Relaxed surfaces of MnGa (P4/mmm)

Miller indices refer to the conventional cell with roughly a = 2.7 Å, c = 3.7 Å. A slab's termination, or an adsorbate's site, needn't be the most stable one. Unless it was free, the lattice is the bulk crystal's, which may come from another functional.

A (201) slab (16 Ga and 16 Mn atoms), relaxed in r2SCAN:
32
Lattice="2.78 0 0 0 15.6389 0 0 0 24.6735" pbc="T T F"
Ga 1.39 1.112 7.137
Mn 0 6.776 7.838
Mn 0 14.61 7.788
Ga 1.39 4.616 8.294
Ga 1.39 12.409 8.294
Mn 0 2.46 8.96
Mn 0 10.276 9.015
Ga 1.39 8.089 9.636
Ga 1.39 0.25 9.742
Mn 0 5.858 10.449
Mn 0 13.662 10.435
Ga 1.39 3.658 10.979
Ga 1.39 11.486 11.019
Mn 0 1.481 11.686
Mn 0 9.261 11.654
Ga 1.39 7.055 12.336
Ga 1.39 14.877 12.337
Mn 0 4.812 12.988
Mn 0 12.672 13.019
Ga 1.39 2.636 13.694
Ga 1.39 10.447 13.653
Mn 0 0.435 14.224
Mn 0 8.271 14.237
Ga 1.39 6.044 14.931
Ga 1.39 13.843 15.036
Mn 0 3.834 15.713
Mn 0 11.656 15.657
Ga 1.39 1.677 16.379
Ga 1.39 9.523 16.379
Mn 0 15.156 16.835
Mn 0 7.322 16.884
Ga 1.39 5.181 17.537
